Relaxed point defects in ZrSnSe4 (P-3m1)

Each is one defect in a periodic cell, named by the atoms that it adds and removes. Nearby atoms may have rearranged, and its site needn't be the most stable one. Unless it was free, the lattice is the bulk crystal's, which may come from another functional.

One Se vacancy (Se35Sn9Zr9, charge +2), relaxed in r2SCAN+rVV10:
53
Lattice="11.419 0 0 5.7095 9.8891 0 0 0 12.4178" pbc="T T T"
Zr 0.001 0.001 0.001
Zr 5.711 3.29 0
Zr 9.518 3.291 0
Zr 3.806 6.592 0.004
Zr 7.617 6.591 0.002
Se 3.803 2.188 1.564
Se 7.616 2.19 1.568
Se 11.421 2.196 1.564
Se 5.71 5.49 1.56
Se 9.527 5.494 1.562
Se 13.311 5.49 1.562
Se 7.619 8.794 1.567
Se 11.42 8.785 1.556
Se 15.225 8.794 1.568
Se 3.873 4.435 4.538
Se 7.561 4.448 4.525
Se 5.731 7.608 4.523
Se 5.718 1.104 4.643
Se 13.333 7.687 4.647
Se 1.871 1.138 4.706
Se 9.569 1.127 4.674
Se 11.44 4.335 4.715
Se 9.533 7.696 4.651
Sn 5.714 9.673 6.045
Sn 2.107 3.405 6.095
Sn 9.333 3.4 6.057
Sn 5.721 3.293 6.206
Sn 3.81 6.602 6.215
Sn 7.635 6.602 6.223
Sn 13.307 9.875 6.239
Sn 11.424 6.613 6.262
Sn 9.542 9.877 6.259
Se 3.771 2.211 7.816
Se 7.676 2.209 7.796
Se 9.523 5.438 7.807
Se 13.32 5.448 7.816
Se 5.714 5.491 7.773
Se 7.568 8.826 7.803
Se 15.269 8.837 7.797
Se 11.425 8.791 7.861
Se 1.9 1.094 10.845
Se 5.712 1.099 10.849
Se 9.522 1.096 10.849
Se 11.418 4.383 10.841
Se 9.508 7.684 10.842
Se 13.331 7.688 10.848
Se 3.809 4.391 10.861
Se 7.613 4.391 10.861
Se 5.708 7.685 10.86
Zr 7.613 -0.001 12.415
Zr 1.902 3.292 12.415
Zr 11.42 6.589 12.401
Zr 9.515 9.888 12.413

One Se vacancy (Se35Sn9Zr9, charge +1, atomic moments summing to 0.6 μB), loosely relaxed in r2SCAN+rVV10:
53
Lattice="11.419 0 0 5.7095 9.8891 0 0 0 12.4178" pbc="T T T"
Zr 5.71 3.294 0.006
Zr 3.808 6.59 0.007
Zr 7.611 6.587 -0.001
Zr 5.71 9.886 0
Zr 13.324 9.888 -0.001
Se 3.803 2.183 1.56
Se 7.617 2.189 1.565
Se 11.422 2.196 1.56
Se 5.709 5.489 1.564
Se 9.524 5.496 1.554
Se 13.31 5.491 1.56
Se 7.621 8.791 1.555
Se 11.417 8.784 1.557
Se 15.227 8.793 1.566
Se 7.535 4.46 4.536
Se 5.725 7.591 4.533
Se 1.885 1.084 4.643
Se 5.732 1.119 4.639
Se 9.578 1.132 4.636
Se 3.784 4.383 4.639
Se 11.4 4.38 4.648
Se 13.354 7.694 4.638
Se 9.529 7.699 4.66
Sn 9.356 3.409 6.017
Sn 5.732 9.691 6.017
Sn 1.978 3.332 6.222
Sn 5.709 3.29 6.223
Sn 7.641 6.611 6.234
Sn 15.223 6.598 6.229
Sn 13.318 9.881 6.21
Sn 3.829 0.004 6.258
Sn 11.437 6.602 6.255
Se 7.717 2.211 7.768
Se 9.514 5.428 7.8
Se 5.723 5.497 7.78
Se 7.559 8.821 7.805
Se 11.443 8.795 7.835
Se 15.292 8.868 7.773
Se 3.855 2.191 7.856
Se 13.348 5.526 7.852
Se 1.899 1.097 10.844
Se 11.42 4.382 10.84
Se 9.506 7.681 10.84
Se 5.718 1.102 10.856
Se 9.521 1.098 10.852
Se 3.808 4.391 10.865
Se 7.611 4.388 10.86
Se 5.705 7.686 10.862
Se 13.335 7.687 10.856
Zr 1.903 3.29 12.416
Zr 9.519 3.294 12.416
Zr 11.421 6.591 12.398
Zr 9.519 9.883 12.407

One Zr vacancy (Se36Sn9Zr8, charge -4), relaxed in r2SCAN+rVV10:
53
Lattice="11.419 0 0 5.7095 9.8891 0 0 0 12.4178" pbc="T T T"
Zr 7.763 0.009 0.019
Zr 7.535 6.718 0.009
Zr 15.298 6.732 0.015
Zr 11.41 6.613 0.094
Se 3.811 2.212 1.54
Se 9.49 5.482 1.52
Se 13.341 5.476 1.511
Se 11.408 8.829 1.521
Se 7.597 2.219 1.561
Se 11.416 2.251 1.572
Se 5.71 5.483 1.566
Se 7.638 8.789 1.567
Se 15.178 8.775 1.617
Se 1.911 1.112 4.617
Se 5.717 1.098 4.61
Se 9.519 1.11 4.615
Se 3.803 4.39 4.611
Se 7.626 4.395 4.611
Se 11.427 4.399 4.618
Se 5.719 7.701 4.604
Se 9.526 7.692 4.598
Se 13.322 7.701 4.606
Sn 7.61 0.004 6.214
Sn 11.418 0.002 6.208
Sn 5.71 3.297 6.216
Sn 9.516 3.296 6.218
Sn 13.318 3.297 6.227
Sn 3.808 6.59 6.192
Sn 7.613 6.591 6.199
Sn 11.418 6.592 6.201
Sn 9.517 9.885 6.202
Se 3.806 2.189 7.811
Se 7.602 2.197 7.819
Se 11.407 2.19 7.816
Se 5.701 5.49 7.799
Se 9.503 5.493 7.806
Se 13.323 5.498 7.807
Se 7.607 8.779 7.799
Se 11.411 8.791 7.807
Se 15.217 8.778 7.799
Se 1.943 1.122 10.8
Se 9.482 1.11 10.84
Se 11.408 4.417 10.843
Se 5.707 7.649 10.845
Se 5.717 1.069 10.893
Se 3.779 4.423 10.901
Se 7.633 4.412 10.894
Se 9.522 7.682 10.853
Se 13.306 7.689 10.872
Zr 5.704 3.291 12.317
Zr 3.651 0.007 12.395
Zr 9.585 3.179 12.404
Zr 13.232 3.173 12.398

One Zr vacancy (Se36Sn9Zr8, charge -2, atomic moments summing to 1.3 μB), relaxed in r2SCAN+rVV10:
53
Lattice="11.419 0 0 5.7095 9.8891 0 0 0 12.4178" pbc="T T T"
Zr 9.554 3.241 0.019
Zr 11.41 6.6 0.033
Zr 13.272 3.264 0.083
Zr 9.442 9.874 0.072
Se 5.694 5.495 1.545
Se 7.605 8.794 1.518
Se 15.207 8.772 1.5
Se 3.83 2.216 1.597
Se 7.598 2.189 1.554
Se 11.422 2.254 1.563
Se 9.513 5.514 1.561
Se 13.341 5.55 1.567
Se 11.452 8.797 1.559
Se 1.91 1.11 4.625
Se 5.715 1.113 4.623
Se 9.521 1.103 4.618
Se 3.816 4.397 4.624
Se 7.619 4.4 4.63
Se 11.423 4.406 4.603
Se 5.713 7.696 4.614
Se 9.518 7.698 4.607
Se 13.346 7.709 4.608
Sn 7.61 0.006 6.209
Sn 11.417 -0.001 6.208
Sn 5.707 3.296 6.229
Sn 9.518 3.296 6.209
Sn 13.314 3.306 6.208
Sn 3.809 6.59 6.207
Sn 7.605 6.599 6.208
Sn 11.421 6.594 6.186
Sn 9.515 9.888 6.206
Se 3.778 2.186 7.806
Se 7.609 2.194 7.811
Se 11.411 2.194 7.798
Se 5.7 5.484 7.809
Se 9.505 5.495 7.786
Se 13.312 5.497 7.795
Se 7.607 8.79 7.799
Se 11.41 8.778 7.79
Se 15.213 8.785 7.793
Se 3.782 4.345 10.848
Se 5.7 7.634 10.846
Se 13.291 7.679 10.818
Se 1.926 1.132 10.902
Se 5.668 1.101 10.855
Se 9.514 1.104 10.894
Se 7.609 4.381 10.856
Se 11.427 4.4 10.873
Se 9.523 7.705 10.863
Zr 7.679 0.021 12.343
Zr 3.849 6.633 12.333
Zr 5.713 3.297 12.384
Zr 7.569 6.656 12.403

One Zr vacancy (Se36Sn9Zr8, charge -3, atomic moments summing to 0.6 μB), relaxed in r2SCAN+rVV10:
53
Lattice="11.419 0 0 5.7095 9.8891 0 0 0 12.4178" pbc="T T T"
Zr 9.599 3.165 0.021
Zr 15.253 6.68 0
Zr 13.421 9.872 0.019
Zr 11.372 6.582 0.057
Se 9.486 5.499 1.523
Se 13.318 5.484 1.54
Se 7.615 8.815 1.523
Se 11.388 8.808 1.535
Se 3.829 2.215 1.552
Se 7.603 2.204 1.576
Se 11.445 2.233 1.562
Se 5.707 5.493 1.56
Se 15.14 8.741 1.607
Se 1.913 1.109 4.622
Se 5.712 1.102 4.62
Se 9.525 1.105 4.614
Se 3.808 4.397 4.62
Se 7.621 4.402 4.621
Se 11.422 4.398 4.614
Se 5.718 7.7 4.61
Se 9.516 7.7 4.604
Se 13.321 7.696 4.609
Sn -0.001 0.001 6.209
Sn 7.612 0.005 6.205
Sn 5.711 3.298 6.221
Sn 9.515 3.294 6.211
Sn 13.318 3.298 6.219
Sn 3.807 6.594 6.199
Sn 7.61 6.599 6.205
Sn 11.415 6.593 6.195
Sn 9.512 9.888 6.212
Se 3.805 2.197 7.808
Se 7.61 2.193 7.813
Se 11.406 2.191 7.807
Se 5.703 5.492 7.801
Se 9.504 5.492 7.795
Se 13.318 5.495 7.798
Se 7.602 8.787 7.805
Se 11.413 8.789 7.796
Se 15.212 8.784 7.795
Se 1.984 1.157 10.806
Se 5.676 7.66 10.848
Se 9.519 7.692 10.84
Se 5.734 1.089 10.878
Se 9.504 1.083 10.886
Se 3.804 4.412 10.875
Se 7.636 4.396 10.889
Se 11.415 4.403 10.853
Se 13.294 7.683 10.863
Zr 3.703 0.026 12.397
Zr 1.867 3.219 12.416
Zr 5.751 3.316 12.358
Zr 7.521 6.732 12.391

One Zr vacancy (Se36Sn9Zr8, charge -1, atomic moments summing to 1.9 μB), loosely relaxed in r2SCAN+rVV10:
53
Lattice="11.419 0 0 5.7095 9.8891 0 0 0 12.4178" pbc="T T T"
Zr 9.543 3.264 0.027
Zr 11.415 6.595 0.008
Zr 9.478 9.882 0.023
Zr 13.282 3.271 0.055
Se 11.418 2.215 1.522
Se 7.59 8.81 1.468
Se 15.247 8.814 1.469
Se 3.823 2.205 1.576
Se 7.582 2.211 1.571
Se 5.706 5.485 1.553
Se 9.5 5.517 1.561
Se 13.338 5.521 1.568
Se 11.426 8.795 1.572
Se 1.906 1.104 4.623
Se 5.71 1.121 4.646
Se 9.519 1.105 4.619
Se 3.819 4.392 4.644
Se 7.608 4.396 4.64
Se 11.43 4.39 4.609
Se 5.717 7.701 4.617
Se 9.504 7.715 4.603
Se 13.346 7.708 4.591
Sn 3.799 0.004 6.218
Sn 11.417 0.003 6.208
Sn 1.899 3.291 6.219
Sn 9.515 3.295 6.209
Sn 7.609 6.597 6.208
Sn 11.416 6.598 6.165
Sn 15.226 6.599 6.2
Sn 13.324 9.886 6.202
Sn 5.707 3.299 6.253
Se 3.78 2.183 7.827
Se 7.617 2.178 7.813
Se 11.406 2.194 7.802
Se 5.695 5.505 7.812
Se 9.517 5.496 7.776
Se 13.302 5.5 7.773
Se 7.603 8.785 7.799
Se 11.413 8.774 7.777
Se 15.221 8.787 7.793
Se 5.696 1.101 10.839
Se 3.786 4.375 10.847
Se 9.543 7.684 10.843
Se 13.3 7.69 10.838
Se 1.883 1.087 10.935
Se 9.525 1.092 10.936
Se 7.623 4.379 10.853
Se 11.418 4.41 10.86
Se 5.705 7.677 10.888
Zr 7.646 0.015 12.389
Zr 5.71 3.3 12.407
Zr 3.84 6.625 12.36
Zr 7.582 6.631 12.386

One Sn vacancy (Se36Sn8Zr9, charge -4), loosely relaxed in r2SCAN+rVV10:
53
Lattice="11.419 0 0 5.7095 9.8891 0 0 0 12.4178" pbc="T T T"
Zr 9.516 3.305 0.004
Zr 13.321 3.301 0.008
Zr 13.323 9.888 0.005
Zr 5.711 3.296 0.051
Se 13.318 5.497 1.546
Se 11.413 8.777 1.544
Se 3.793 2.183 1.567
Se 7.626 2.19 1.571
Se 11.418 2.193 1.565
Se 5.711 5.511 1.567
Se 9.521 5.497 1.554
Se 7.613 8.788 1.555
Se 15.23 8.785 1.558
Se 5.727 7.563 4.546
Se 1.949 1.125 4.6
Se 9.518 1.088 4.621
Se 11.435 4.404 4.582
Se 9.537 7.699 4.586
Se 13.322 7.688 4.591
Se 5.728 1.074 4.699
Se 3.785 4.395 4.699
Se 7.65 4.391 4.707
Sn 1.842 3.192 6.211
Sn 9.585 3.183 6.194
Sn 5.721 3.293 6.242
Sn 11.422 6.584 6.168
Sn 3.883 6.682 6.189
Sn 7.559 6.699 6.208
Sn 9.403 9.885 6.203
Sn 13.455 9.885 6.207
Se 9.489 5.488 7.701
Se 13.36 5.48 7.704
Se 11.416 8.802 7.712
Se 3.819 2.191 7.819
Se 7.609 2.182 7.822
Se 5.711 5.476 7.822
Se 15.199 8.749 7.802
Se 7.621 8.796 7.78
Se 11.415 2.314 7.853
Se 11.418 4.377 10.843
Se 5.712 7.695 10.842
Se 9.503 7.696 10.839
Se 13.336 7.704 10.842
Se 1.898 1.102 10.851
Se 5.715 1.11 10.866
Se 9.517 1.099 10.856
Se 3.812 4.391 10.862
Se 7.608 4.39 10.855
Zr 3.806 -0.001 12.404
Zr 3.809 6.586 12.399
Zr 7.612 6.582 12.404
Zr 11.419 6.591 12.361
Zr 5.71 9.887 12.414

One Sn vacancy (Se36Sn8Zr9, charge -2, atomic moments summing to 1.3 μB), relaxed in r2SCAN+rVV10:
53
Lattice="11.419 0 0 5.7095 9.8891 0 0 0 12.4178" pbc="T T T"
Zr 7.607 0.001 0.002
Zr 5.715 3.296 0.014
Se 3.804 2.196 1.546
Se 7.62 2.196 1.563
Se 11.416 2.197 1.554
Se 5.709 5.494 1.557
Se 9.516 5.493 1.553
Se 13.319 5.488 1.552
Se 7.614 8.79 1.558
Se 11.412 8.788 1.551
Se 15.227 8.794 1.559
Se 9.508 1.092 4.638
Se 2.058 1.18 4.551
Se 3.825 4.408 4.646
Se 11.448 4.398 4.597
Se 5.706 7.694 4.647
Se 9.541 7.701 4.589
Se 13.318 7.684 4.609
Se 5.742 1.092 4.656
Se 7.634 4.403 4.677
Sn 7.704 0.001 6.201
Sn 1.867 3.224 6.218
Sn 9.571 3.218 6.207
Sn 5.728 3.299 6.232
Sn 3.859 6.649 6.186
Sn 11.41 6.581 6.178
Sn 7.58 6.668 6.203
Sn 9.441 9.876 6.212
Se 9.509 5.476 7.742
Se 3.826 2.193 7.806
Se 7.606 2.184 7.814
Se 11.44 2.179 7.757
Se 5.705 5.486 7.81
Se 13.315 5.468 7.756
Se 15.097 8.696 7.847
Se 7.63 8.793 7.771
Se 11.403 8.788 7.757
Se 1.9 1.095 10.845
Se 7.614 4.397 10.848
Se 11.414 4.391 10.849
Se 9.509 7.686 10.848
Se 5.713 1.099 10.855
Se 9.517 1.094 10.853
Se 3.813 4.396 10.859
Se 5.708 7.69 10.85
Se 13.326 7.694 10.856
Zr 1.902 3.295 12.409
Zr 9.509 3.297 12.411
Zr 7.613 6.588 12.412
Zr 11.421 6.589 12.394
Zr 15.224 6.592 12.415
Zr 5.712 9.887 12.413
Zr 9.517 9.884 12.403

One Sn vacancy (Se36Sn8Zr9, charge -3, atomic moments summing to 0.6 μB), relaxed in r2SCAN+rVV10:
53
Lattice="11.419 0 0 5.7095 9.8891 0 0 0 12.4178" pbc="T T T"
Zr 7.616 0.005 0
Zr 5.712 3.295 0.041
Zr 9.525 3.3 0.004
Zr 13.32 3.302 0.003
Se 9.517 5.497 1.545
Se 13.321 5.5 1.546
Se 11.417 8.783 1.542
Se 3.796 2.19 1.559
Se 7.624 2.193 1.571
Se 11.42 2.192 1.564
Se 5.714 5.511 1.564
Se 7.61 8.791 1.556
Se 15.23 8.788 1.557
Se 5.726 7.556 4.542
Se 1.949 1.117 4.626
Se 9.538 1.082 4.642
Se 11.438 4.404 4.597
Se 9.538 7.704 4.592
Se 13.321 7.689 4.585
Se 5.723 1.086 4.669
Se 3.78 4.368 4.684
Se 7.65 4.376 4.692
Sn 7.719 -0.001 6.188
Sn 9.58 3.199 6.21
Sn 13.263 3.211 6.241
Sn 5.721 3.293 6.239
Sn 11.424 6.587 6.17
Sn 3.88 6.666 6.165
Sn 7.563 6.681 6.195
Sn 9.424 9.878 6.22
Se 9.492 5.504 7.714
Se 13.363 5.509 7.722
Se 11.419 8.793 7.741
Se 3.822 2.189 7.821
Se 7.605 2.174 7.815
Se 5.706 5.477 7.811
Se 7.602 8.798 7.764
Se 15.196 8.761 7.779
Se 11.416 2.322 7.862
Se 11.416 4.377 10.844
Se 5.71 7.695 10.845
Se 9.507 7.693 10.837
Se 13.333 7.696 10.848
Se 1.9 1.098 10.852
Se 5.713 1.104 10.866
Se 9.521 1.096 10.851
Se 3.809 4.387 10.862
Se 7.613 4.389 10.863
Zr 3.809 6.585 12.404
Zr 7.606 6.585 12.403
Zr 11.418 6.591 12.369
Zr 5.71 9.888 12.413
Zr 9.514 9.881 12.407

One Sn vacancy (Se36Sn8Zr9, charge -1, atomic moments summing to 0.6 μB), loosely relaxed in r2SCAN+rVV10:
53
Lattice="11.419 0 0 5.7095 9.8891 0 0 0 12.4178" pbc="T T T"
Zr 5.718 3.316 0.001
Zr 7.607 6.592 -0.001
Zr 15.211 6.587 0.022
Zr 13.305 9.875 0.013
Se 3.812 2.196 1.518
Se 7.614 8.798 1.539
Se 7.615 2.2 1.562
Se 11.425 2.2 1.561
Se 5.716 5.502 1.574
Se 9.511 5.489 1.553
Se 13.302 5.483 1.562
Se 11.396 8.795 1.561
Se 15.226 8.799 1.58
Se 2.25 1.191 4.382
Se 7.579 4.448 4.607
Se 11.357 4.442 4.555
Se 3.866 4.531 4.606
Se 9.552 7.672 4.601
Se 5.978 1.076 4.698
Se 5.687 7.827 4.721
Se 13.349 7.777 4.693
Se 10.096 0.983 5.202
Sn 1.894 3.222 5.952
Sn 3.758 0.016 6.124
Sn 5.684 3.293 6.192
Sn 9.425 3.442 6.188
Sn 11.445 6.606 6.215
Sn 7.553 6.706 6.187
Sn 15.26 6.662 6.266
Sn 13.394 9.869 6.474
Se 11.261 1.617 7.203
Se 3.735 2.213 7.722
Se 13.224 5.264 7.71
Se 7.536 8.882 7.686
Se 5.729 5.466 7.795
Se 9.488 5.537 7.783
Se 11.276 8.801 7.805
Se 7.609 2.289 7.857
Se 14.985 8.551 8.03
Se 1.89 1.1 10.831
Se 9.504 1.09 10.849
Se 3.806 4.412 10.846
Se 11.413 4.389 10.844
Se 9.5 7.684 10.841
Se 5.728 1.111 10.85
Se 7.615 4.392 10.857
Se 5.699 7.691 10.87
Se 13.318 7.68 10.893
Zr 3.813 0.008 12.384
Zr 11.411 0.003 12.416
Zr 1.922 3.299 12.402
Zr 9.522 3.287 12.41
Zr 11.398 6.589 12.409

One interstitial Se atom (Se37Sn9Zr9, charge -2), loosely relaxed in r2SCAN+rVV10:
55
Lattice="11.419 0 0 5.7095 9.8891 0 0 0 12.4178" pbc="T T T"
Zr 3.735 0.084 0.225
Zr 1.941 3.222 0.212
Zr 0.143 0.105 0.286
Se 7.627 2.287 1.283
Se 5.802 5.465 1.286
Se 9.462 5.474 1.295
Se 4.321 2.493 1.496
Se 10.976 2.48 1.516
Se 13.345 5.534 1.532
Se 7.636 8.3 1.478
Se 11.467 8.793 1.535
Se 15.215 8.782 1.54
Se 1.969 1.164 1.909
Se 7.596 4.385 4.63
Se 13.311 7.683 4.604
Se 5.648 1.08 4.677
Se 9.541 1.075 4.671
Se 3.761 4.352 4.661
Se 11.434 4.351 4.652
Se 5.704 7.724 4.67
Se 9.489 7.729 4.654
Se 1.86 1.066 4.917
Sn 5.68 3.28 6.236
Sn 9.495 3.277 6.226
Sn 7.59 6.582 6.227
Sn 11.389 6.572 6.175
Sn 15.205 6.575 6.192
Sn 13.304 9.87 6.199
Sn 13.296 3.301 6.369
Sn 9.506 9.855 6.387
Sn 17.082 9.856 6.411
Se 7.583 2.152 7.795
Se 5.663 5.485 7.797
Se 9.507 5.484 7.791
Se 13.286 5.538 7.82
Se 11.447 8.731 7.83
Se 15.146 8.734 7.85
Se 3.811 2.2 7.907
Se 11.341 2.217 7.912
Se 7.591 8.706 7.926
Se 7.634 4.392 10.481
Se 5.668 0.969 10.747
Se 9.613 0.983 10.787
Se 3.672 4.416 10.755
Se 11.576 4.407 10.785
Se 13.344 7.706 10.811
Se 5.662 7.827 10.786
Se 9.603 7.818 10.783
Se 1.913 1.097 10.877
Zr 5.718 3.294 11.973
Zr 9.514 3.295 12.031
Zr 7.624 6.565 12.027
Zr 7.629 0.04 12.344
Zr 3.875 6.608 12.335
Zr 11.389 6.582 12.334

One interstitial Zr atom (Se36Sn9Zr10, charge +4), relaxed in r2SCAN+rVV10:
55
Lattice="11.419 0 0 5.7095 9.8891 0 0 0 12.4178" pbc="T T T"
Zr 5.714 3.296 0.099
Se 11.418 2.151 1.492
Se 9.508 5.486 1.546
Se 13.333 5.491 1.541
Se 7.562 8.818 1.494
Se 11.425 8.798 1.543
Se 15.279 8.813 1.497
Se 3.782 2.184 1.575
Se 7.646 2.175 1.578
Se 5.708 5.527 1.579
Zr 11.423 0.027 3.18
Se 1.929 1.099 4.608
Se 5.717 1.067 4.628
Se 9.518 1.104 4.616
Se 3.779 4.418 4.61
Se 7.638 4.415 4.599
Se 5.708 7.709 4.611
Se 11.423 4.411 4.65
Se 9.528 7.695 4.657
Se 13.32 7.698 4.668
Sn 5.702 3.299 6.146
Sn 7.692 6.546 6.249
Sn 9.511 3.394 6.254
Sn 13.311 3.388 6.257
Sn 15.131 6.543 6.269
Sn 11.413 6.591 6.266
Sn 9.594 9.836 6.278
Sn 13.234 9.836 6.289
Sn 5.705 9.88 6.462
Se 3.77 2.188 7.743
Se 7.619 2.191 7.743
Se 5.702 5.515 7.734
Se 11.402 2.236 7.812
Se 7.64 8.752 7.823
Se 15.184 8.76 7.827
Se 9.519 5.498 7.879
Se 13.291 5.497 7.883
Se 11.408 8.759 7.896
Se 1.966 1.13 10.774
Se 9.459 1.126 10.775
Se 5.71 1.15 10.832
Se 3.86 4.368 10.834
Se 7.568 4.373 10.834
Se 5.711 7.618 10.772
Se 11.421 4.366 10.862
Se 9.496 7.702 10.866
Se 13.341 7.701 10.861
Zr 0.012 0 12.076
Zr 3.877 0.03 12.367
Zr 7.564 0.029 12.366
Zr 1.969 3.34 12.362
Zr 9.455 3.332 12.369
Zr 3.806 6.536 12.371
Zr 7.615 6.526 12.381
Zr 11.418 6.591 12.401

One interstitial Sn atom (Se36Sn10Zr9, charge +4), relaxed in r2SCAN+rVV10:
55
Lattice="11.419 0 0 5.7095 9.8891 0 0 0 12.4178" pbc="T T T"
Zr 11.417 6.587 0.002
Zr 5.712 3.289 0.071
Se 11.427 2.144 1.43
Se 7.57 8.823 1.437
Se 15.285 8.824 1.435
Se 9.49 5.481 1.526
Se 13.354 5.489 1.524
Se 11.426 8.818 1.527
Se 3.783 2.187 1.56
Se 7.644 2.183 1.566
Se 5.71 5.525 1.553
Sn 0.022 0.013 3.097
Se 5.724 1.042 4.637
Se 3.772 4.437 4.642
Se 7.642 4.418 4.614
Se 1.875 1.079 4.715
Se 9.572 1.061 4.732
Se 11.421 4.407 4.664
Se 9.511 7.693 4.66
Se 13.333 7.694 4.677
Se 5.704 7.767 4.74
Sn 5.702 3.285 6.127
Sn 11.413 6.599 6.25
Sn 9.517 3.387 6.262
Sn 13.298 3.388 6.281
Sn 7.681 6.554 6.27
Sn 15.136 6.563 6.314
Sn 9.583 9.816 6.283
Sn 13.242 9.818 6.305
Sn 11.41 0.008 6.57
Se 3.768 2.172 7.738
Se 7.612 2.189 7.744
Se 5.705 5.484 7.753
Se 11.391 2.296 7.882
Se 9.528 5.503 7.871
Se 13.278 5.501 7.889
Se 7.669 8.729 7.884
Se 11.404 8.752 7.899
Se 15.146 8.752 7.905
Se 1.986 1.144 10.727
Se 9.441 1.137 10.723
Se 5.71 7.608 10.721
Se 5.718 1.151 10.798
Se 3.861 4.368 10.8
Se 7.577 4.37 10.81
Se 11.42 4.371 10.866
Se 9.504 7.704 10.867
Se 13.331 7.704 10.862
Zr 0.008 0.01 11.986
Zr 3.882 0.041 12.341
Zr 1.982 3.34 12.341
Zr 3.815 6.533 12.34
Zr 7.604 6.524 12.346
Zr 7.56 0.034 12.351
Zr 9.446 3.325 12.354

One interstitial Sn atom (Se36Sn10Zr9, charge +2), loosely relaxed in r2SCAN+rVV10:
55
Lattice="11.419 0 0 5.7095 9.8891 0 0 0 12.4178" pbc="T T T"
Zr 5.704 3.297 0.026
Se 11.419 2.195 1.371
Se 7.641 8.783 1.392
Se 15.214 8.794 1.388
Se 3.787 2.184 1.51
Se 7.631 2.187 1.504
Se 5.705 5.53 1.508
Se 9.497 5.489 1.503
Se 13.348 5.498 1.512
Se 11.42 8.813 1.491
Sn 5.731 9.884 3.128
Se 1.965 1.141 4.746
Se 5.726 1.067 4.689
Se 3.785 4.416 4.688
Se 7.641 4.4 4.663
Se 11.427 4.384 4.706
Se 9.509 7.692 4.705
Se 13.344 7.7 4.683
Se 9.481 1.139 4.759
Se 5.72 7.629 4.757
Sn 5.712 3.3 6.216
Sn 9.506 3.346 6.321
Sn 13.322 3.343 6.33
Sn 7.651 6.551 6.323
Sn 11.426 6.592 6.255
Sn 15.169 6.566 6.326
Sn 13.279 9.845 6.315
Sn 9.554 9.858 6.315
Sn 11.412 -0.001 6.517
Se 3.832 2.197 7.834
Se 7.575 2.18 7.822
Se 5.686 5.468 7.846
Se 11.403 2.247 7.909
Se 9.532 5.501 7.894
Se 13.287 5.498 7.9
Se 7.645 8.751 7.905
Se 11.404 8.75 7.889
Se 15.174 8.76 7.912
Se 1.952 1.14 10.717
Se 9.466 1.134 10.714
Se 5.708 7.629 10.717
Se 5.714 1.148 10.775
Se 3.843 4.379 10.776
Se 7.576 4.383 10.775
Se 11.425 4.408 10.806
Se 9.527 7.685 10.798
Se 13.311 7.685 10.794
Zr 11.413 0.014 12.034
Zr 3.845 0.021 12.287
Zr 7.555 0.012 12.302
Zr 9.465 3.342 12.311
Zr 1.956 3.358 12.322
Zr 3.802 6.558 12.302
Zr 7.613 6.55 12.317
Zr 11.42 6.59 12.386

One interstitial Sn atom (Se36Sn10Zr9, charge +3, atomic moments summing to 0.7 μB), loosely relaxed in r2SCAN+rVV10:
55
Lattice="11.419 0 0 5.7095 9.8891 0 0 0 12.4178" pbc="T T T"
Zr 5.712 3.303 0.06
Se 11.42 2.173 1.422
Se 7.598 8.802 1.429
Se 15.253 8.809 1.428
Se 3.789 2.189 1.541
Se 7.637 2.186 1.547
Se 5.709 5.534 1.548
Se 9.497 5.49 1.526
Se 13.349 5.494 1.528
Se 11.422 8.822 1.522
Sn 0.021 0.002 3.116
Se 3.78 4.42 4.647
Se 7.643 4.41 4.626
Se 1.916 1.106 4.719
Se 5.722 1.061 4.651
Se 9.529 1.099 4.735
Se 11.426 4.391 4.67
Se 5.717 7.696 4.733
Se 9.509 7.69 4.663
Se 13.345 7.696 4.663
Sn 5.708 3.297 6.16
Sn 11.42 6.595 6.237
Sn 9.515 3.369 6.283
Sn 13.31 3.365 6.296
Sn 7.67 6.552 6.287
Sn 15.15 6.556 6.304
Sn 9.567 9.832 6.284
Sn 13.254 9.828 6.298
Sn 17.12 9.886 6.544
Se 3.797 2.18 7.768
Se 7.598 2.183 7.77
Se 5.694 5.485 7.787
Se 11.399 2.264 7.888
Se 9.534 5.504 7.869
Se 13.277 5.498 7.887
Se 7.657 8.738 7.887
Se 11.398 8.747 7.886
Se 15.158 8.749 7.895
Se 1.967 1.141 10.726
Se 9.456 1.138 10.727
Se 5.709 7.624 10.729
Se 5.715 1.15 10.81
Se 3.85 4.375 10.805
Se 7.581 4.377 10.804
Se 11.422 4.393 10.848
Se 9.512 7.696 10.844
Se 13.325 7.695 10.834
Zr 11.42 0.015 12.014
Zr 3.858 0.03 12.327
Zr 7.562 0.022 12.339
Zr 1.965 3.346 12.342
Zr 9.455 3.335 12.345
Zr 3.809 6.546 12.333
Zr 7.606 6.535 12.342
Zr 11.419 6.594 12.411

Zr in place of one Se atom (Se35Sn9Zr10, charge +2), loosely relaxed in r2SCAN+rVV10:
54
Lattice="11.419 0 0 5.7095 9.8891 0 0 0 12.4178" pbc="T T T"
Zr 5.686 3.212 0.043
Zr 7.66 6.611 0.006
Zr 9.556 3.235 0.202
Se 13.337 5.439 1.505
Se 5.768 5.451 1.532
Se 7.658 8.775 1.547
Se 11.453 8.752 1.538
Se 15.247 8.777 1.491
Se 3.811 2.121 1.553
Se 7.62 2.123 1.565
Se 11.487 2.127 1.583
Se 9.554 5.488 1.564
Se 9.436 1.041 4.517
Se 1.994 1.109 4.545
Se 11.491 4.391 4.536
Se 4.026 4.521 4.518
Se 13.368 7.659 4.552
Se 5.753 1.119 4.676
Se 9.549 7.661 4.657
Se 7.725 4.4 4.757
Se 5.746 7.904 4.753
Sn 2.15 3.352 5.861
Sn 9.713 3.129 6.041
Sn 11.501 6.597 6.143
Sn 3.81 -0.001 6.221
Sn 5.753 3.307 6.244
Sn 7.571 6.649 6.233
Sn 3.845 6.657 6.216
Sn 13.374 9.815 6.153
Sn 11.436 0.189 6.468
Se 3.706 2.238 7.748
Se 13.286 5.309 7.677
Se 11.458 8.76 7.743
Se 5.676 5.478 7.812
Se 7.738 8.723 7.869
Se 15.115 8.703 7.872
Se 7.401 2.037 8.013
Se 9.556 5.703 7.999
Zr 9.43 3.364 9.012
Se 1.933 1.058 10.813
Se 5.733 1.078 10.834
Se 9.575 1.126 10.793
Se 3.848 4.339 10.844
Se 7.666 4.341 10.849
Se 11.398 4.295 10.807
Se 9.549 7.629 10.839
Se 13.35 7.635 10.818
Se 5.756 7.652 10.829
Zr 9.557 9.835 12.341
Zr 1.97 3.228 12.406
Zr 3.858 6.535 12.393
Zr 11.468 6.598 12.393
Zr 5.779 9.816 12.4
Zr 13.309 9.804 12.366
